Relaxed structures from a DFT study of SiF4 adsorbed on chlorinated rutile TiO2(110), with 2.6 terminal Cl and 2.6 bridging Cl per nm²

They can include metastable forms and reference structures, such as a clean host or a free molecule. Learned potentials proposed many of the starting structures, and made any amorphous part.

A slab (Cl6F4H12O75SiTi36), relaxed in r2SCAN+rVV10 with the first 54 atoms held:
134
Lattice="10.9719 0 0 3.3121 10.4601 0 0 0 28" pbc="T T F"
H 0.694 0.504 5
H 3.074 2.247 5
H 5.455 3.991 5
H 7.835 5.734 5
H 10.216 7.477 5
H 12.597 9.221 5
H 6.2 1.511 5.433
O 2.484 1.582 5.391
O 4.865 3.325 5.391
H 8.581 3.255 5.433
H 10.962 4.998 5.433
O 7.245 5.068 5.391
H 2.371 6.741 5.433
O 9.626 6.812 5.391
H 4.751 8.485 5.433
O 12.007 8.555 5.391
H 7.132 10.228 5.433
O 3.415 10.299 5.391
O 6.676 0.872 6.001
O 9.057 2.615 6.001
O 11.438 4.358 6.001
O 2.846 6.102 6.001
O 5.227 7.845 6.001
O 7.608 9.588 6.001
Ti 0 0 7.27
Ti 5.486 0 7.27
O 9.032 0.152 7.27
O 4.321 1.591 7.27
Ti 2.381 1.743 7.27
Ti 7.867 1.743 7.27
O 11.413 1.895 7.27
O 6.701 3.335 7.27
Ti 4.761 3.487 7.27
Ti 10.247 3.487 7.27
O 2.821 3.639 7.27
O 9.082 5.078 7.27
Ti 1.656 5.23 7.27
Ti 7.142 5.23 7.27
O 5.202 5.382 7.27
O 11.463 6.821 7.27
Ti 4.037 6.973 7.27
Ti 9.523 6.973 7.27
O 7.583 7.125 7.27
O 2.871 8.565 7.27
Ti 6.417 8.717 7.27
Ti 11.903 8.717 7.27
O 9.963 8.869 7.27
O 5.252 10.308 7.27
O 6.676 0.872 8.538
O 9.057 2.615 8.538
O 11.438 4.358 8.538
O 2.846 6.102 8.538
O 5.227 7.845 8.538
O 7.608 9.588 8.538
O 0.031 0.001 9.273
O 2.413 1.741 9.304
O 4.763 3.456 9.294
O 7.163 5.217 9.275
O 9.548 6.97 9.284
O 11.914 8.706 9.278
Ti 5.909 4.309 10.443
Ti 13.113 9.576 10.374
O 8.629 0.71 10.532
Ti 1.291 0.925 10.504
O 10.999 2.453 10.54
Ti 9.071 2.622 10.549
O 7.139 2.751 10.545
O 2.417 4.202 10.542
O 9.504 4.489 10.541
O 4.801 5.947 10.526
Ti 8.362 6.119 10.483
O 11.895 6.247 10.534
O 7.181 7.687 10.53
O 3.298 7.992 10.534
O 9.566 9.437 10.543
Ti 7.61 9.591 10.528
O 5.688 9.731 10.542
Ti 6.698 0.848 10.57
O 4.765 1.008 10.571
Ti 11.464 4.344 10.597
Ti 2.858 6.095 10.553
Ti 5.236 7.832 10.648
Ti 10.672 7.78 10.605
Ti 3.6 2.619 10.729
O 2.385 1.723 11.85
O 4.802 3.5 11.833
O 7.167 5.217 11.772
O 9.532 6.96 11.809
O 11.923 8.72 11.808
O 3.308 10.446 11.793
O 11.464 4.362 12.504
O 2.855 6.093 12.497
O 5.233 7.842 12.542
O 7.61 9.568 12.507
O 6.714 0.872 12.578
O 9.069 2.589 12.568
Ti 7.164 5.226 13.542
Ti 11.886 8.718 13.611
Ti 3.331 10.45 13.571
Ti 7.891 1.756 13.685
O 11.415 1.864 13.837
O 6.753 3.345 13.841
O 9.082 5.073 13.836
O 5.263 5.396 13.787
Ti 3.941 6.896 13.797
O 7.582 7.084 13.831
O 2.87 8.573 13.839
Ti 6.476 8.739 13.815
O 9.989 8.857 13.841
O 5.224 10.277 13.831
O 9.048 0.136 13.865
O 4.349 1.602 13.871
O 2.859 3.604 13.869
Ti 10.403 3.577 13.859
O 11.469 6.855 13.871
Ti 8.689 10.401 13.879
Ti 2.383 1.732 14.045
Ti 4.789 3.513 14.025
Ti 1.697 5.234 13.967
Ti 9.534 6.956 14.058
O 11.476 4.368 15.037
O 2.872 6.109 15.02
O 7.589 9.562 14.997
Cl 9.105 2.654 15.65
Cl 6.674 0.789 15.657
Cl 5.257 7.801 15.664
F 12.083 8.745 15.994
F 14.104 10.278 16.048
Cl 4.913 3.706 16.23
Cl 2.318 1.639 16.253
Cl 9.454 6.945 16.273
Si 13.098 9.479 16.96
F 2.88 8.422 17.8
F 9.015 0.003 17.873

A slab (Cl6F4H12O75SiTi36), relaxed in r2SCAN+rVV10 with the first 54 atoms held:
134
Lattice="10.9719 0 0 3.3121 10.4601 0 0 0 28" pbc="T T F"
H 0.694 0.504 5
H 3.074 2.247 5
H 5.455 3.991 5
H 7.835 5.734 5
H 10.216 7.477 5
H 12.597 9.221 5
H 6.2 1.511 5.433
O 2.484 1.582 5.391
O 4.865 3.325 5.391
H 8.581 3.255 5.433
H 10.962 4.998 5.433
O 7.245 5.068 5.391
H 2.371 6.741 5.433
O 9.626 6.812 5.391
H 4.751 8.485 5.433
O 12.007 8.555 5.391
H 7.132 10.228 5.433
O 3.415 10.299 5.391
O 6.676 0.872 6.001
O 9.057 2.615 6.001
O 11.438 4.358 6.001
O 2.846 6.102 6.001
O 5.227 7.845 6.001
O 7.608 9.588 6.001
Ti 0 0 7.27
Ti 5.486 0 7.27
O 9.032 0.152 7.27
O 4.321 1.591 7.27
Ti 2.381 1.743 7.27
Ti 7.867 1.743 7.27
O 11.413 1.895 7.27
O 6.701 3.335 7.27
Ti 4.761 3.487 7.27
Ti 10.247 3.487 7.27
O 2.821 3.639 7.27
O 9.082 5.078 7.27
Ti 1.656 5.23 7.27
Ti 7.142 5.23 7.27
O 5.202 5.382 7.27
O 11.463 6.821 7.27
Ti 4.037 6.973 7.27
Ti 9.523 6.973 7.27
O 7.583 7.125 7.27
O 2.871 8.565 7.27
Ti 6.417 8.717 7.27
Ti 11.903 8.717 7.27
O 9.963 8.869 7.27
O 5.252 10.308 7.27
O 6.676 0.872 8.538
O 9.057 2.615 8.538
O 11.438 4.358 8.538
O 2.846 6.102 8.538
O 5.227 7.845 8.538
O 7.608 9.588 8.538
O 0.029 0 9.267
O 2.418 1.744 9.299
O 4.763 3.456 9.295
O 7.164 5.217 9.277
O 9.549 6.971 9.29
O 11.907 8.701 9.28
Ti 5.908 4.307 10.447
Ti 13.109 9.572 10.366
O 8.629 0.708 10.529
Ti 1.295 0.927 10.489
O 10.999 2.453 10.536
O 7.138 2.751 10.544
O 2.418 4.203 10.542
O 9.504 4.489 10.543
O 4.802 5.947 10.525
Ti 8.358 6.118 10.476
O 11.895 6.248 10.537
O 7.181 7.687 10.53
O 3.298 7.992 10.531
O 9.567 9.437 10.546
Ti 7.61 9.592 10.531
O 5.689 9.732 10.539
Ti 6.699 0.848 10.572
O 4.766 1.009 10.572
Ti 9.071 2.623 10.55
Ti 11.464 4.345 10.596
Ti 2.859 6.095 10.556
Ti 5.236 7.832 10.647
Ti 10.675 7.782 10.617
Ti 3.601 2.621 10.732
O 2.383 1.722 11.843
O 4.803 3.5 11.836
O 7.165 5.216 11.774
O 9.53 6.959 11.817
O 11.929 8.722 11.819
O 3.308 10.446 11.767
O 11.464 4.362 12.502
O 2.859 6.096 12.498
O 5.233 7.839 12.539
O 7.613 9.569 12.506
O 6.719 0.873 12.582
O 9.064 2.589 12.567
Ti 7.159 5.226 13.544
Ti 3.332 10.451 13.533
Ti 11.896 8.726 13.632
Ti 7.892 1.756 13.693
O 11.412 1.864 13.818
O 9.079 5.071 13.833
O 5.26 5.394 13.801
Ti 3.942 6.902 13.805
O 7.576 7.083 13.824
O 2.885 8.588 13.842
Ti 6.477 8.737 13.813
O 9.993 8.858 13.836
O 5.223 10.276 13.815
O 9.067 0.141 13.874
O 4.344 1.6 13.879
O 6.75 3.343 13.854
O 2.856 3.602 13.873
Ti 10.399 3.578 13.859
O 11.467 6.852 13.864
Ti 8.69 10.402 13.885
Ti 2.374 1.727 14.045
Ti 4.786 3.508 14.038
Ti 1.698 5.229 13.963
Ti 9.538 6.957 14.024
O 11.475 4.37 15.033
O 2.864 6.116 15.02
O 7.589 9.559 14.997
Cl 9.12 2.64 15.649
Cl 6.682 0.779 15.659
Cl 5.245 7.822 15.662
F 12.056 8.669 15.938
Cl 2.246 1.595 16.248
Cl 4.886 3.684 16.243
Cl 9.429 6.95 16.255
Si 12.356 8.229 17.437
F 12.385 6.684 17.549
F 13.748 8.829 17.785
F 11.263 8.852 18.345

A slab (Cl6F4H12O75SiTi36), relaxed in r2SCAN+rVV10 with the first 54 atoms held:
134
Lattice="10.9719 0 0 3.3121 10.4601 0 0 0 28" pbc="T T F"
H 0.694 0.504 5
H 3.074 2.247 5
H 5.455 3.991 5
H 7.835 5.734 5
H 10.216 7.477 5
H 12.597 9.221 5
H 6.2 1.511 5.433
O 2.484 1.582 5.391
O 4.865 3.325 5.391
H 8.581 3.255 5.433
H 10.962 4.998 5.433
O 7.245 5.068 5.391
H 2.371 6.741 5.433
O 9.626 6.812 5.391
H 4.751 8.485 5.433
O 12.007 8.555 5.391
H 7.132 10.228 5.433
O 3.415 10.299 5.391
O 6.676 0.872 6.001
O 9.057 2.615 6.001
O 11.438 4.358 6.001
O 2.846 6.102 6.001
O 5.227 7.845 6.001
O 7.608 9.588 6.001
Ti 0 0 7.27
Ti 5.486 0 7.27
O 9.032 0.152 7.27
O 4.321 1.591 7.27
Ti 2.381 1.743 7.27
Ti 7.867 1.743 7.27
O 11.413 1.895 7.27
O 6.701 3.335 7.27
Ti 4.761 3.487 7.27
Ti 10.247 3.487 7.27
O 2.821 3.639 7.27
O 9.082 5.078 7.27
Ti 1.656 5.23 7.27
Ti 7.142 5.23 7.27
O 5.202 5.382 7.27
O 11.463 6.821 7.27
Ti 4.037 6.973 7.27
Ti 9.523 6.973 7.27
O 7.583 7.125 7.27
O 2.871 8.565 7.27
Ti 6.417 8.717 7.27
Ti 11.903 8.717 7.27
O 9.963 8.869 7.27
O 5.252 10.308 7.27
O 6.676 0.872 8.538
O 9.057 2.615 8.538
O 11.438 4.358 8.538
O 2.846 6.102 8.538
O 5.227 7.845 8.538
O 7.608 9.588 8.538
O 0.031 0.001 9.273
O 2.413 1.741 9.303
O 4.763 3.456 9.294
O 7.163 5.217 9.275
O 9.548 6.97 9.284
O 11.914 8.706 9.278
Ti 5.91 4.309 10.442
Ti 13.114 9.577 10.374
O 8.629 0.71 10.531
Ti 1.292 0.925 10.504
O 10.999 2.453 10.54
Ti 9.071 2.623 10.548
O 7.139 2.751 10.544
O 2.417 4.203 10.541
O 9.505 4.489 10.541
O 4.801 5.947 10.526
Ti 8.362 6.12 10.483
O 11.896 6.247 10.533
O 7.181 7.688 10.53
O 3.298 7.992 10.534
O 9.566 9.437 10.543
Ti 7.61 9.591 10.528
O 5.688 9.732 10.541
Ti 6.699 0.848 10.569
O 4.765 1.009 10.571
Ti 11.465 4.345 10.596
Ti 2.859 6.095 10.552
Ti 5.236 7.833 10.648
Ti 10.673 7.781 10.604
Ti 3.601 2.62 10.729
O 2.385 1.724 11.85
O 4.802 3.5 11.833
O 7.168 5.217 11.772
O 9.532 6.96 11.808
O 11.923 8.72 11.808
O 3.308 10.446 11.792
O 11.464 4.363 12.504
O 2.855 6.093 12.497
O 5.233 7.843 12.541
O 7.611 9.568 12.506
O 6.714 0.872 12.577
O 9.069 2.589 12.567
Ti 7.164 5.227 13.541
Ti 11.887 8.719 13.611
Ti 3.331 10.451 13.571
Ti 7.891 1.757 13.684
O 11.415 1.865 13.835
O 6.753 3.345 13.841
O 9.082 5.074 13.836
O 5.264 5.397 13.786
Ti 3.942 6.896 13.796
O 7.582 7.085 13.83
O 2.87 8.573 13.838
Ti 6.477 8.74 13.814
O 9.988 8.857 13.841
O 5.224 10.277 13.829
O 9.048 0.137 13.864
O 4.349 1.603 13.87
O 2.86 3.605 13.868
Ti 10.403 3.578 13.858
O 11.469 6.856 13.873
Ti 8.689 10.402 13.879
Ti 2.382 1.733 14.044
Ti 4.789 3.514 14.023
Ti 1.697 5.235 13.967
Ti 9.535 6.957 14.058
O 11.476 4.368 15.036
O 2.873 6.109 15.02
O 7.588 9.563 14.997
Cl 9.105 2.654 15.649
Cl 6.674 0.789 15.656
Cl 5.257 7.8 15.662
F 12.088 8.747 15.997
F 14.109 10.28 16.044
Cl 4.914 3.707 16.229
Cl 2.318 1.641 16.252
Cl 9.452 6.945 16.272
Si 13.103 9.485 16.959
F 2.885 8.433 17.806
F 9.02 0.014 17.868

A slab (Cl6F4H12O75SiTi36), relaxed in r2SCAN+rVV10 with the first 54 atoms held:
134
Lattice="10.9719 0 0 3.3121 10.4601 0 0 0 28" pbc="T T F"
H 0.694 0.504 5
H 3.074 2.247 5
H 5.455 3.991 5
H 7.835 5.734 5
H 10.216 7.477 5
H 12.597 9.221 5
H 6.2 1.511 5.433
O 2.484 1.582 5.391
O 4.865 3.325 5.391
H 8.581 3.255 5.433
H 10.962 4.998 5.433
O 7.245 5.068 5.391
H 2.371 6.741 5.433
O 9.626 6.812 5.391
H 4.751 8.485 5.433
O 12.007 8.555 5.391
H 7.132 10.228 5.433
O 3.415 10.299 5.391
O 6.676 0.872 6.001
O 9.057 2.615 6.001
O 11.438 4.358 6.001
O 2.846 6.102 6.001
O 5.227 7.845 6.001
O 7.608 9.588 6.001
Ti 0 0 7.27
Ti 5.486 0 7.27
O 9.032 0.152 7.27
O 4.321 1.591 7.27
Ti 2.381 1.743 7.27
Ti 7.867 1.743 7.27
O 11.413 1.895 7.27
O 6.701 3.335 7.27
Ti 4.761 3.487 7.27
Ti 10.247 3.487 7.27
O 2.821 3.639 7.27
O 9.082 5.078 7.27
Ti 1.656 5.23 7.27
Ti 7.142 5.23 7.27
O 5.202 5.382 7.27
O 11.463 6.821 7.27
Ti 4.037 6.973 7.27
Ti 9.523 6.973 7.27
O 7.583 7.125 7.27
O 2.871 8.565 7.27
Ti 6.417 8.717 7.27
Ti 11.903 8.717 7.27
O 9.963 8.869 7.27
O 5.252 10.308 7.27
O 6.676 0.872 8.538
O 9.057 2.615 8.538
O 11.438 4.358 8.538
O 2.846 6.102 8.538
O 5.227 7.845 8.538
O 7.608 9.588 8.538
O 2.417 1.744 9.29
O 4.764 3.461 9.285
O 7.162 5.216 9.264
O 9.559 6.979 9.282
O 11.903 8.698 9.28
O 3.334 10.457 9.267
Ti 5.916 4.312 10.435
Ti 8.403 6.135 10.439
Ti 13.065 9.546 10.425
O 8.627 0.72 10.529
Ti 1.269 0.908 10.453
O 11.004 2.461 10.533
Ti 9.076 2.611 10.55
O 7.14 2.752 10.54
O 2.419 4.21 10.545
O 9.515 4.491 10.536
O 4.798 5.949 10.522
Ti 2.858 6.089 10.545
O 7.167 7.687 10.527
O 3.305 7.983 10.525
Ti 7.622 9.581 10.536
O 5.681 9.721 10.534
Ti 6.688 0.862 10.556
O 4.763 1.009 10.56
Ti 11.456 4.353 10.558
O 11.905 6.241 10.552
Ti 5.237 7.838 10.558
O 9.559 9.441 10.551
Ti 3.592 2.609 10.732
Ti 10.728 7.835 10.719
O 2.377 1.726 11.833
O 4.8 3.497 11.826
O 7.156 5.218 11.753
O 9.515 6.945 11.808
O 11.947 8.728 11.815
O 3.326 10.446 11.761
O 11.475 4.365 12.514
O 2.879 6.102 12.547
O 7.602 9.58 12.494
O 6.706 0.878 12.568
O 9.079 2.605 12.557
O 5.196 7.827 12.556
Ti 7.155 5.224 13.513
Ti 3.326 10.451 13.523
Ti 7.88 1.762 13.676
Ti 4.019 6.964 13.699
O 9.082 0.174 13.815
O 4.329 1.593 13.845
O 11.407 1.871 13.806
O 6.758 3.341 13.802
Ti 10.364 3.553 13.845
O 9.066 5.056 13.806
O 5.235 5.393 13.809
O 11.459 6.823 13.819
O 7.562 7.088 13.766
O 2.911 8.584 13.846
Ti 6.501 8.767 13.823
O 9.961 8.851 13.766
O 5.23 10.281 13.82
O 2.858 3.637 13.879
Ti 12.578 5.219 13.898
Ti 11.892 8.745 13.928
Ti 8.716 10.403 13.858
Ti 2.376 1.732 14.025
Ti 4.776 3.501 13.997
Ti 9.508 6.963 13.997
O 11.479 4.369 15.016
O 7.602 9.565 14.991
O 2.794 6.163 15.198
Cl 6.696 0.778 15.618
Cl 9.114 2.648 15.639
Cl 5.303 7.767 15.637
F 11.878 8.734 15.69
Cl 2.248 1.631 16.229
Cl 4.984 3.561 16.194
Cl 9.364 6.959 16.195
Si 2.604 6.453 16.8
F 12.136 6.027 17.223
F 2.832 7.953 17.17
F 3.622 5.635 17.655

A slab (Cl6F4H12O75SiTi36), relaxed in r2SCAN+rVV10 with the first 54 atoms held:
134
Lattice="10.9719 0 0 3.3121 10.4601 0 0 0 28" pbc="T T F"
H 0.694 0.504 5
H 3.074 2.247 5
H 5.455 3.991 5
H 7.835 5.734 5
H 10.216 7.477 5
H 12.597 9.221 5
H 6.2 1.511 5.433
O 2.484 1.582 5.391
O 4.865 3.325 5.391
H 8.581 3.255 5.433
H 10.962 4.998 5.433
O 7.245 5.068 5.391
H 2.371 6.741 5.433
O 9.626 6.812 5.391
H 4.751 8.485 5.433
O 12.007 8.555 5.391
H 7.132 10.228 5.433
O 3.415 10.299 5.391
O 6.676 0.872 6.001
O 9.057 2.615 6.001
O 11.438 4.358 6.001
O 2.846 6.102 6.001
O 5.227 7.845 6.001
O 7.608 9.588 6.001
Ti 0 0 7.27
Ti 5.486 0 7.27
O 9.032 0.152 7.27
O 4.321 1.591 7.27
Ti 2.381 1.743 7.27
Ti 7.867 1.743 7.27
O 11.413 1.895 7.27
O 6.701 3.335 7.27
Ti 4.761 3.487 7.27
Ti 10.247 3.487 7.27
O 2.821 3.639 7.27
O 9.082 5.078 7.27
Ti 1.656 5.23 7.27
Ti 7.142 5.23 7.27
O 5.202 5.382 7.27
O 11.463 6.821 7.27
Ti 4.037 6.973 7.27
Ti 9.523 6.973 7.27
O 7.583 7.125 7.27
O 2.871 8.565 7.27
Ti 6.417 8.717 7.27
Ti 11.903 8.717 7.27
O 9.963 8.869 7.27
O 5.252 10.308 7.27
O 6.676 0.872 8.538
O 9.057 2.615 8.538
O 11.438 4.358 8.538
O 2.846 6.102 8.538
O 5.227 7.845 8.538
O 7.608 9.588 8.538
O 2.421 1.744 9.288
O 4.767 3.461 9.286
O 7.164 5.216 9.266
O 9.559 6.978 9.284
O 11.903 8.695 9.28
O 3.336 10.453 9.264
Ti 1.271 0.903 10.448
Ti 5.919 4.314 10.435
Ti 8.409 6.134 10.444
Ti 13.061 9.546 10.426
O 8.628 0.721 10.526
O 11.004 2.458 10.526
O 7.14 2.752 10.543
O 2.421 4.209 10.542
Ti 11.457 4.346 10.548
O 9.516 4.491 10.536
O 4.798 5.947 10.519
Ti 2.855 6.092 10.542
O 7.169 7.686 10.527
O 3.307 7.983 10.528
O 9.56 9.44 10.549
Ti 7.623 9.575 10.536
O 5.682 9.718 10.539
Ti 6.685 0.862 10.554
O 4.764 1.008 10.561
Ti 9.075 2.609 10.553
O 11.904 6.24 10.555
Ti 5.237 7.833 10.564
Ti 3.591 2.608 10.73
Ti 10.732 7.836 10.725
O 2.378 1.724 11.826
O 4.799 3.501 11.831
O 7.156 5.223 11.759
O 9.517 6.946 11.817
O 11.946 8.732 11.814
O 3.323 10.451 11.754
O 11.472 4.349 12.504
O 2.881 6.101 12.545
O 7.613 9.571 12.494
O 6.707 0.872 12.568
O 9.079 2.608 12.557
O 5.203 7.802 12.56
Ti 7.16 5.217 13.519
Ti 3.328 10.447 13.514
Ti 7.888 1.745 13.672
Ti 4.032 6.941 13.718
O 9.088 0.181 13.799
O 4.343 1.592 13.843
O 11.412 1.865 13.816
O 6.756 3.339 13.804
O 9.071 5.055 13.807
O 5.242 5.395 13.816
O 11.48 6.828 13.828
O 7.567 7.083 13.805
O 2.911 8.576 13.833
Ti 6.5 8.762 13.819
O 9.971 8.845 13.79
O 5.235 10.273 13.777
Ti 10.367 3.544 13.857
O 2.855 3.614 13.869
Ti 12.584 5.201 13.855
Ti 8.733 10.379 13.862
Ti 2.385 1.713 14.021
Ti 4.781 3.48 13.983
Ti 9.517 6.954 14.009
Ti 11.918 8.728 13.953
O 11.472 4.39 15.005
O 7.601 9.56 14.991
O 2.821 6.054 15.197
Cl 6.696 0.786 15.62
Cl 9.114 2.648 15.643
Cl 5.235 7.847 15.631
F 11.954 8.827 15.704
Cl 2.283 1.531 16.214
Cl 4.973 3.603 16.2
Cl 9.442 6.93 16.211
Si 2.631 5.899 16.817
F 2.181 4.453 17.195
F 12.495 6.874 17.322
F 3.943 6.233 17.596
